Relaxed structures from a DFT study of the ligand transfer O* + NbF5 → O-NbF4* + F*, which hands F to a top In atom (originally bonded to 5 O) on bare bixbyite In2O3(111)

They can include metastable forms and reference structures, such as a clean host or a free molecule. Learned potentials proposed many of the starting structures, and made any amorphous part.

A slab (F5In48NbO72), relaxed in r2SCAN+rVV10 with the first 40 atoms held:
126
Lattice="14.3236 0 0 -7.1618 12.4046 0 0 0 25" pbc="T T F"
O -0.072 6.263 6
O 1.769 9.211 6
O -1.705 9.331 6
O 3.417 6.011 6.369
O -3.668 6.436 6.37
O 0.243 12.359 6.369
O 10.505 0.03 6.508
O 8.788 2.981 6.468
O 1.933 3.287 6.508
O 5.347 3.3 6.468
O 7.343 6.12 6.468
O 9.039 9.083 6.508
In -0.003 8.268 6.784
In 6.966 1.944 6.857
In 9.152 5.06 6.857
In 5.36 5.396 6.857
In -1.804 5.543 6.966
In 3.259 8.071 6.965
In -1.463 11.191 6.966
In 10.611 2.016 7.104
In 3.6 2.203 7.105
In 1.517 5.307 7.093
In 7.267 8.181 7.105
In -3.327 8.433 7.094
In 1.802 11.065 7.093
In 0.326 2.225 7.333
In -5.4 11.005 7.333
In 5.066 11.575 7.333
O 1.904 0.682 7.372
O 12.775 1.308 7.37
O 6.798 10.41 7.373
O 5.116 0.781 7.595
O 11.085 4.04 7.595
O 5.277 7.579 7.595
O -0.346 4.232 7.854
O 3.665 9.989 7.854
O -3.326 10.585 7.854
O 1.596 7.308 8.069
O -1.633 7.364 8.07
O 0.03 10.133 8.069
O 8.795 5.156 8.948
O 7.214 2.195 8.959
O 5.453 5.054 8.959
O 10.522 1.813 9.227
O 3.475 2.375 9.237
O 7.486 8.204 9.233
O 1.94 4.859 9.363
O -3.915 8.301 9.381
O 1.966 11.645 9.365
O 0.306 1.985 9.46
O -5.581 11.131 9.476
O 5.28 11.678 9.47
In 10.527 3.985 9.747
In 2.043 0.824 9.806
In 5.354 1.293 9.766
In 12.581 1.36 9.833
In 5.598 7.126 9.757
In 6.852 10.215 9.83
In 0.001 4.128 9.969
In 7.16 4.141 9.973
In -3.564 10.328 9.985
In 3.571 10.339 9.979
In 1.74 6.906 10.116
In -2.049 7.422 10.12
In 0.297 10.46 10.123
In 8.721 1.153 10.173
In 3.792 4.28 10.196
In 8.967 6.977 10.188
O -0.298 6.26 10.46
O 1.876 8.992 10.48
O -1.576 9.53 10.48
O -1.934 3.398 10.578
O 5.176 9.032 10.581
O -3.249 12.372 10.602
O 10.826 5.868 10.696
O 3.801 6.449 10.72
O 6.821 0.079 10.757
O 5.507 3.125 10.981
O 8.867 3.231 10.977
O 7.102 6.078 10.99
O 1.601 0.922 11.847
O 12.726 0.958 11.881
O 7.144 10.524 11.876
O 0.348 4.027 12.087
O 3.474 10.68 12.106
O -3.749 10.126 12.167
O 9.123 0.722 12.286
O 9.219 7.513 12.344
O 3.239 4.223 12.37
O -1.925 7.511 12.452
O 0.316 10.286 12.487
In -0.327 6.022 12.604
O 1.532 6.969 12.574
In 2.073 9.102 12.617
In -1.733 9.575 12.64
In 10.727 6.057 12.828
In -3.899 12.257 12.794
In 7.205 0.092 12.866
In -1.517 2.958 12.863
In 3.708 6.25 12.852
In 5.354 9.596 12.854
In 11.074 0.195 13
In 1.801 2.729 12.981
In 8.634 9.478 13.001
In 8.991 2.892 13.08
In 5.188 3.201 13.084
In 7.356 6.329 13.092
In 14.309 0 13.152
O 7.007 2.156 13.428
O -1.933 4.968 13.441
O 3.806 8.236 13.433
O 3.678 1.802 13.531
O 8.98 4.984 13.466
O 5.538 5.283 13.471
O 10.916 2.26 13.6
O 6.92 8.314 13.585
O -1.877 11.686 13.653
O 0.079 2 13.946
O -5.472 11.356 13.919
O 5.397 11.447 13.94
F -1.417 9.453 14.799
F 0.322 11.819 14.951
Nb -1.566 11.363 15.563
F -3.314 10.928 15.983
F 5.425 0.695 16.169
F -0.69 10.593 17.008

A slab (F5In48NbO72), relaxed in r2SCAN+rVV10 with the first 40 atoms held:
126
Lattice="14.3236 0 0 -7.1618 12.4046 0 0 0 25" pbc="T T F"
O -0.072 6.263 6
O 1.769 9.211 6
O -1.705 9.331 6
O 3.417 6.011 6.369
O -3.668 6.436 6.37
O 0.243 12.359 6.369
O 10.505 0.03 6.508
O 8.788 2.981 6.468
O 1.933 3.287 6.508
O 5.347 3.3 6.468
O 7.343 6.12 6.468
O 9.039 9.083 6.508
In -0.003 8.268 6.784
In 6.966 1.944 6.857
In 9.152 5.06 6.857
In 5.36 5.396 6.857
In -1.804 5.543 6.966
In 3.259 8.071 6.965
In -1.463 11.191 6.966
In 10.611 2.016 7.104
In 3.6 2.203 7.105
In 1.517 5.307 7.093
In 7.267 8.181 7.105
In -3.327 8.433 7.094
In 1.802 11.065 7.093
In 0.326 2.225 7.333
In -5.4 11.005 7.333
In 5.066 11.575 7.333
O 1.904 0.682 7.372
O 12.775 1.308 7.37
O 6.798 10.41 7.373
O 5.116 0.781 7.595
O 11.085 4.04 7.595
O 5.277 7.579 7.595
O -0.346 4.232 7.854
O 3.665 9.989 7.854
O -3.326 10.585 7.854
O 1.596 7.308 8.069
O -1.633 7.364 8.07
O 0.03 10.133 8.069
O 7.213 2.202 8.96
O 5.443 5.044 8.965
O 8.806 5.149 8.951
O 10.514 1.815 9.23
O 3.481 2.383 9.237
O 7.487 8.214 9.231
O 1.93 4.856 9.385
O -3.916 8.299 9.357
O 1.977 11.642 9.364
O 0.308 1.988 9.477
O -5.597 11.164 9.478
O 5.275 11.677 9.462
In 5.353 1.292 9.758
In 12.574 1.358 9.82
In 10.522 3.991 9.751
In 5.592 7.118 9.763
In 6.846 10.222 9.824
In 2.046 0.85 9.86
In -0.01 4.143 9.975
In 7.156 4.135 9.976
In -3.585 10.335 9.963
In 3.575 10.333 9.974
In 1.736 6.904 10.12
In -2.053 7.446 10.116
In 0.307 10.453 10.115
In 8.716 1.142 10.189
In 3.791 4.265 10.222
In 8.97 6.98 10.174
O -0.318 6.291 10.483
O 1.869 8.99 10.486
O -1.573 9.536 10.478
O -1.941 3.404 10.571
O 5.177 9.024 10.578
O -3.253 12.376 10.589
O 6.827 0.059 10.703
O 10.844 5.889 10.706
O 3.788 6.43 10.734
O 5.516 3.106 11.02
O 8.865 3.217 10.981
O 7.116 6.079 10.962
O 1.736 1.023 11.946
O 12.707 0.955 11.861
O 7.118 10.576 11.866
O 0.317 4.078 12.094
O -3.848 10.07 12.078
O 3.483 10.684 12.088
O 9.041 0.681 12.336
O 9.197 7.503 12.337
O 3.287 4.136 12.405
In -0.351 6.061 12.627
O 1.541 6.949 12.582
O -1.92 7.594 12.579
In 2.084 9.1 12.622
In -1.766 9.669 12.613
O 0.35 10.264 12.586
In 7.055 0.085 12.833
In -1.569 2.971 12.836
In 10.703 6.074 12.838
In -3.858 12.19 12.808
In 3.672 6.247 12.869
In 5.341 9.616 12.856
In 11.05 0.195 12.979
In 8.601 9.492 12.965
In 1.715 2.84 13.083
In 8.954 2.879 13.084
In 5.256 3.314 13.145
In 7.367 6.371 13.066
In 14.305 0.018 13.173
O 6.985 2.14 13.441
O -1.963 4.988 13.43
O 5.544 5.397 13.378
O 3.801 8.246 13.44
O -1.904 11.608 13.398
O 8.957 4.979 13.455
O 10.881 2.255 13.573
O 6.913 8.35 13.571
O 3.728 1.736 13.861
O -0.018 2 13.921
O -5.472 11.351 13.913
O 5.377 11.466 13.944
F 2.313 3.501 15.104
F 5.02 3.377 15.348
Nb 3.59 2.049 15.795
F 2.122 0.947 16.03
F 4.851 0.779 16.288
F 3.487 2.971 17.412

A slab (F5In48NbO72), relaxed in r2SCAN+rVV10 with the first 40 atoms held:
126
Lattice="14.3236 0 0 -7.1618 12.4046 0 0 0 25" pbc="T T F"
O -0.072 6.263 6
O 1.769 9.211 6
O -1.705 9.331 6
O 3.417 6.011 6.369
O -3.668 6.436 6.37
O 0.243 12.359 6.369
O 10.505 0.03 6.508
O 8.788 2.981 6.468
O 1.933 3.287 6.508
O 5.347 3.3 6.468
O 7.343 6.12 6.468
O 9.039 9.083 6.508
In -0.003 8.268 6.784
In 6.966 1.944 6.857
In 9.152 5.06 6.857
In 5.36 5.396 6.857
In -1.804 5.543 6.966
In 3.259 8.071 6.965
In -1.463 11.191 6.966
In 10.611 2.016 7.104
In 3.6 2.203 7.105
In 1.517 5.307 7.093
In 7.267 8.181 7.105
In -3.327 8.433 7.094
In 1.802 11.065 7.093
In 0.326 2.225 7.333
In -5.4 11.005 7.333
In 5.066 11.575 7.333
O 1.904 0.682 7.372
O 12.775 1.308 7.37
O 6.798 10.41 7.373
O 5.116 0.781 7.595
O 11.085 4.04 7.595
O 5.277 7.579 7.595
O -0.346 4.232 7.854
O 3.665 9.989 7.854
O -3.326 10.585 7.854
O 1.596 7.308 8.069
O -1.633 7.364 8.07
O 0.03 10.133 8.069
O 7.22 2.199 8.949
O 5.471 5.069 8.966
O 8.814 5.162 8.96
O 10.513 1.806 9.223
O 3.485 2.385 9.234
O 7.473 8.181 9.246
O 1.929 4.872 9.336
O -3.901 8.306 9.401
O 1.979 11.654 9.361
O 0.307 1.969 9.457
O -5.589 11.149 9.484
O 5.293 11.667 9.474
In 5.354 1.3 9.755
In 12.578 1.362 9.815
In 10.525 3.996 9.758
In 5.563 7.113 9.803
In 6.87 10.207 9.816
In 2.042 0.848 9.887
In -0.01 4.131 9.95
In 7.174 4.129 9.962
In 3.573 10.348 9.953
In -3.554 10.352 9.978
In 1.719 6.924 10.11
In -2.014 7.429 10.145
In 0.313 10.461 10.118
In 8.716 1.147 10.181
In 3.795 4.291 10.157
In 8.976 6.988 10.19
O -0.312 6.246 10.532
O 1.899 9.027 10.462
O -1.547 9.525 10.496
O 12.362 3.395 10.558
O 5.176 9.047 10.571
O -3.244 12.394 10.594
O 6.837 0.073 10.714
O 10.819 5.913 10.742
O 3.758 6.435 10.761
O 5.559 3.124 10.995
O 8.872 3.203 10.974
O 7.129 6.058 11.011
O 1.657 0.932 11.949
O 12.739 0.931 11.855
O 7.182 10.412 11.902
O 0.327 3.92 11.994
O -3.784 10.107 12.099
O 3.487 10.674 12.107
O 3.318 4.104 12.251
O 9.051 0.684 12.357
O 1.485 7.105 12.451
O 9.146 7.525 12.471
O -1.876 7.569 12.621
In 2.123 9.117 12.611
In -1.724 9.656 12.638
O 0.384 10.284 12.59
In -0.199 5.902 12.731
In 7.06 0.102 12.846
In -1.506 2.932 12.838
In 5.335 9.649 12.768
In -3.507 6.094 12.867
In 3.304 6.075 12.939
In -3.812 12.292 12.886
In 11.081 0.2 12.991
In 8.725 9.509 12.993
In 9.004 2.842 13.073
In 5.145 3.2 13.087
In 7.489 6.2 13.08
In 0.031 0.016 13.173
In 1.776 2.833 13.154
O -1.89 4.938 13.449
O 9.114 4.92 13.406
O 3.929 8.114 13.415
O -1.865 11.605 13.441
O 6.982 2.2 13.46
O 10.929 2.228 13.585
O 5.436 5.539 13.593
O 3.656 1.859 13.683
O 6.59 8.129 13.683
O 5.426 11.453 13.894
O 0.034 1.982 13.983
O -5.443 11.324 13.97
F 1.516 4.969 14.053
Nb 5.358 7.205 15.012
F 3.594 6.334 15.16
F 7.178 6.376 15.271
F 5.042 8.953 15.612
F 5.403 6.789 16.823

A slab (F5In48NbO72), relaxed in r2SCAN+rVV10 with the first 40 atoms held:
126
Lattice="14.3236 0 0 -7.1618 12.4046 0 0 0 25" pbc="T T F"
O -0.072 6.263 6
O 1.769 9.211 6
O -1.705 9.331 6
O 3.417 6.011 6.369
O -3.668 6.436 6.37
O 0.243 12.359 6.369
O 10.505 0.03 6.508
O 8.788 2.981 6.468
O 1.933 3.287 6.508
O 5.347 3.3 6.468
O 7.343 6.12 6.468
O 9.039 9.083 6.508
In -0.003 8.268 6.784
In 6.966 1.944 6.857
In 9.152 5.06 6.857
In 5.36 5.396 6.857
In -1.804 5.543 6.966
In 3.259 8.071 6.965
In -1.463 11.191 6.966
In 10.611 2.016 7.104
In 3.6 2.203 7.105
In 1.517 5.307 7.093
In 7.267 8.181 7.105
In -3.327 8.433 7.094
In 1.802 11.065 7.093
In 0.326 2.225 7.333
In -5.4 11.005 7.333
In 5.066 11.575 7.333
O 1.904 0.682 7.372
O 12.775 1.308 7.37
O 6.798 10.41 7.373
O 5.116 0.781 7.595
O 11.085 4.04 7.595
O 5.277 7.579 7.595
O -0.346 4.232 7.854
O 3.665 9.989 7.854
O -3.326 10.585 7.854
O 1.596 7.308 8.069
O -1.633 7.364 8.07
O 0.03 10.133 8.069
O 7.21 2.185 8.948
O 5.448 5.053 8.98
O 8.828 5.156 8.956
O 10.533 1.826 9.236
O 3.483 2.395 9.249
O 7.471 8.181 9.252
O 1.96 11.65 9.319
O 1.955 4.873 9.391
O -3.935 8.288 9.38
O 0.32 2.008 9.46
O -5.606 11.147 9.465
O 5.293 11.692 9.465
In 5.346 1.268 9.75
In 2.044 0.836 9.833
In 12.595 1.387 9.81
In 10.525 4.001 9.776
In 5.599 7.112 9.816
In 6.852 10.211 9.816
In 7.169 4.111 9.943
In 3.563 10.361 9.938
In 0.022 4.153 9.974
In -3.611 10.325 9.98
In 1.749 6.932 10.118
In -2.056 7.439 10.115
In 0.287 10.446 10.101
In 8.719 1.135 10.167
In 8.953 6.979 10.227
In 3.811 4.286 10.257
O -0.303 6.307 10.498
O 1.87 9.021 10.491
O -1.593 9.524 10.49
O -1.917 3.453 10.577
O 5.162 9.052 10.564
O -3.263 12.361 10.58
O 6.828 0.037 10.692
O 3.779 6.457 10.748
O 10.817 5.923 10.759
O 5.532 3.072 11.011
O 8.849 3.197 10.972
O 7.148 5.995 10.997
O 12.786 1.019 11.844
O 1.635 0.936 11.88
O 7.151 10.477 11.878
O 3.465 10.795 12.012
O 0.451 4.085 12.08
O -3.902 10.048 12.102
O 9.08 0.674 12.281
O 3.443 4.244 12.501
O 9.053 7.505 12.513
In -0.279 6.07 12.634
O 1.551 7.046 12.587
O -1.924 7.584 12.6
In 2.087 9.201 12.632
In -1.825 9.653 12.624
O 0.321 10.248 12.579
In 5.288 9.821 12.751
In -3.867 12.201 12.839
In -0.066 12.372 12.824
In 11.079 0.293 12.931
In -1.486 3.001 12.854
In 10.788 6.095 12.887
In 3.601 6.346 12.916
In 1.844 2.762 13.015
In 8.956 2.785 13.075
In 5.199 2.91 13.103
In 7.529 6.017 13.11
In 8.576 9.505 13.117
In 0.015 0.068 13.185
O 5.627 6.796 13.288
O 9.204 4.839 13.409
O -1.914 11.565 13.411
O 7.028 1.921 13.49
O 10.933 2.299 13.545
O -1.849 5.004 13.455
O 3.805 8.464 13.461
O 3.611 1.745 13.639
F 6.35 4.393 13.923
O 5.381 11.611 13.901
O 0.097 2.07 13.953
O -5.478 11.387 13.969
O 6.699 8.981 14.22
F 3.91 6.402 15.075
F 7.434 6.751 15.112
Nb 5.567 7.699 15.07
F 4.601 9.102 15.859
F 5.772 7.046 16.806

A slab (F5In48NbO72), relaxed in r2SCAN+rVV10 with the first 40 atoms held:
126
Lattice="14.3236 0 0 -7.1618 12.4046 0 0 0 25" pbc="T T F"
O -0.072 6.263 6
O 1.769 9.211 6
O -1.705 9.331 6
O 3.417 6.011 6.369
O -3.668 6.436 6.37
O 0.243 12.359 6.369
O 10.505 0.03 6.508
O 8.788 2.981 6.468
O 1.933 3.287 6.508
O 5.347 3.3 6.468
O 7.343 6.12 6.468
O 9.039 9.083 6.508
In -0.003 8.268 6.784
In 6.966 1.944 6.857
In 9.152 5.06 6.857
In 5.36 5.396 6.857
In -1.804 5.543 6.966
In 3.259 8.071 6.965
In -1.463 11.191 6.966
In 10.611 2.016 7.104
In 3.6 2.203 7.105
In 1.517 5.307 7.093
In 7.267 8.181 7.105
In -3.327 8.433 7.094
In 1.802 11.065 7.093
In 0.326 2.225 7.333
In -5.4 11.005 7.333
In 5.066 11.575 7.333
O 1.904 0.682 7.372
O 12.775 1.308 7.37
O 6.798 10.41 7.373
O 5.116 0.781 7.595
O 11.085 4.04 7.595
O 5.277 7.579 7.595
O -0.346 4.232 7.854
O 3.665 9.989 7.854
O -3.326 10.585 7.854
O 1.596 7.308 8.069
O -1.633 7.364 8.07
O 0.03 10.133 8.069
O 7.213 2.191 8.987
O 5.46 5.049 8.96
O 8.8 5.129 8.967
O 10.505 1.812 9.243
O 3.479 2.386 9.234
O 7.487 8.198 9.233
O 1.931 4.87 9.363
O -3.915 8.287 9.353
O 1.973 11.657 9.396
O 0.312 1.991 9.46
O -5.601 11.134 9.461
O 5.277 11.673 9.461
In 2.049 0.821 9.807
In 5.359 1.29 9.786
In 12.583 1.354 9.823
In 10.525 3.979 9.76
In 5.602 7.123 9.753
In 6.847 10.214 9.825
In -0.002 4.135 9.963
In 7.156 4.124 10.01
In -3.589 10.326 9.96
In 3.576 10.341 9.976
In 1.736 6.912 10.116
In -2.048 7.438 10.111
In 0.302 10.458 10.115
In 3.789 4.287 10.181
In 8.972 6.971 10.183
In 8.715 1.151 10.257
O -0.309 6.28 10.48
O 1.874 8.998 10.482
O -1.567 9.529 10.473
O -1.929 3.394 10.569
O 5.171 9.027 10.58
O -3.249 12.367 10.553
O 10.853 5.881 10.698
O 3.799 6.456 10.71
O 6.853 0.065 10.783
O 5.48 3.137 11.02
O 8.882 3.211 11.044
O 7.1 6.07 10.987
O 1.618 0.884 11.848
O 12.754 0.926 11.856
O 7.127 10.524 11.87
O 0.353 4.032 12.077
O -3.858 10.071 12.064
O 3.475 10.7 12.097
O 9.205 7.502 12.326
O 3.19 4.258 12.363
O 9.031 0.744 12.483
In -0.32 6.041 12.614
O 1.548 6.962 12.574
O -1.91 7.579 12.564
In 2.101 9.091 12.619
In -1.799 9.648 12.604
O 0.351 10.199 12.606
In -1.465 2.956 12.826
In 10.741 6.097 12.828
In 3.701 6.275 12.84
In -3.846 12.222 12.811
In 5.363 9.602 12.853
In -0.032 12.329 12.927
In 11.094 0.187 13
In 1.787 2.703 12.959
In 8.617 9.474 12.977
F 6.943 2.243 13.137
In 5.032 3.281 13.12
In 7.364 6.332 13.082
In 9.145 2.927 13.163
In 7.17 12.388 13.151
O -1.927 4.98 13.415
O 9.003 5.014 13.441
O 3.82 8.248 13.446
O -1.906 11.572 13.377
O 3.641 1.81 13.516
O 5.526 5.309 13.466
O 11.04 2.233 13.568
O 6.915 8.307 13.581
O 0.088 1.986 13.94
O -5.452 11.332 13.931
O 5.409 11.44 13.949
F 7.165 0.404 15.084
O 8.656 2.719 15.313
F 5.665 2.661 15.359
Nb 7.312 2.075 16.208
F 7.902 0.881 17.514
F 6.995 3.382 17.502

A slab (F5In48NbO72), relaxed in r2SCAN+rVV10 with the first 40 atoms held:
126
Lattice="14.3236 0 0 -7.1618 12.4046 0 0 0 25" pbc="T T F"
O -0.072 6.263 6
O 1.769 9.211 6
O -1.705 9.331 6
O 3.417 6.011 6.369
O -3.668 6.436 6.37
O 0.243 12.359 6.369
O 10.505 0.03 6.508
O 8.788 2.981 6.468
O 1.933 3.287 6.508
O 5.347 3.3 6.468
O 7.343 6.12 6.468
O 9.039 9.083 6.508
In -0.003 8.268 6.784
In 6.966 1.944 6.857
In 9.152 5.06 6.857
In 5.36 5.396 6.857
In -1.804 5.543 6.966
In 3.259 8.071 6.965
In -1.463 11.191 6.966
In 10.611 2.016 7.104
In 3.6 2.203 7.105
In 1.517 5.307 7.093
In 7.267 8.181 7.105
In -3.327 8.433 7.094
In 1.802 11.065 7.093
In 0.326 2.225 7.333
In -5.4 11.005 7.333
In 5.066 11.575 7.333
O 1.904 0.682 7.372
O 12.775 1.308 7.37
O 6.798 10.41 7.373
O 5.116 0.781 7.595
O 11.085 4.04 7.595
O 5.277 7.579 7.595
O -0.346 4.232 7.854
O 3.665 9.989 7.854
O -3.326 10.585 7.854
O 1.596 7.308 8.069
O -1.633 7.364 8.07
O 0.03 10.133 8.069
O 7.215 2.197 8.959
O 5.445 5.048 8.962
O 8.807 5.149 8.952
O 10.514 1.813 9.231
O 3.483 2.381 9.243
O 7.487 8.211 9.232
O 1.932 4.858 9.38
O -3.916 8.292 9.355
O 1.974 11.643 9.368
O 0.311 1.987 9.478
O -5.599 11.159 9.477
O 5.274 11.678 9.463
In 5.349 1.296 9.766
In 12.576 1.359 9.825
In 10.525 3.988 9.752
In 5.592 7.12 9.763
In 6.845 10.221 9.825
In 2.045 0.845 9.865
In -0.009 4.144 9.97
In 7.16 4.135 9.97
In -3.585 10.327 9.957
In 3.574 10.335 9.973
In 1.736 6.905 10.119
In -2.053 7.442 10.116
In 0.304 10.455 10.116
In 8.715 1.143 10.193
In 3.797 4.268 10.217
In 8.969 6.977 10.175
O -0.317 6.29 10.483
O 1.868 8.992 10.486
O -1.571 9.532 10.479
O -1.939 3.402 10.571
O 5.175 9.027 10.578
O -3.259 12.363 10.583
O 6.821 0.062 10.709
O 10.843 5.887 10.708
O 3.789 6.438 10.733
O 5.537 3.12 11.017
O 8.869 3.217 10.984
O 7.112 6.077 10.968
O 12.714 0.958 11.868
O 7.116 10.571 11.867
O 1.715 0.998 11.956
O 0.318 4.074 12.084
O -3.849 10.041 12.072
O 3.483 10.688 12.088
O 9.033 0.684 12.345
O 9.195 7.494 12.339
O 3.297 4.15 12.376
In -0.348 6.057 12.628
O 1.536 6.954 12.58
O -1.919 7.587 12.581
In 2.082 9.105 12.622
In -1.759 9.659 12.614
O 0.349 10.27 12.586
In 7.037 0.097 12.837
In -1.556 2.968 12.843
In 10.706 6.068 12.84
In -3.873 12.134 12.793
In 3.658 6.247 12.868
In 5.338 9.617 12.856
In 11.051 0.196 12.98
In 8.593 9.479 12.965
In 1.729 2.844 13.053
In 8.963 2.877 13.088
In 5.295 3.357 13.144
In 7.371 6.372 13.069
In 14.31 0.019 13.179
F 3.875 1.738 13.379
O -1.959 4.983 13.43
O 5.54 5.422 13.422
O 3.796 8.247 13.44
O -1.913 11.596 13.407
O 6.992 2.155 13.469
O 8.958 4.977 13.462
O 10.89 2.254 13.575
O 6.906 8.346 13.575
O 0.012 2.008 13.929
O -5.476 11.331 13.917
O 5.378 11.467 13.944
F 2.286 3.821 14.935
F 4.769 3.342 15.301
O 2.74 1.202 15.925
Nb 3.218 2.75 16.428
F 1.896 3.47 17.542
F 4.468 2.46 17.793
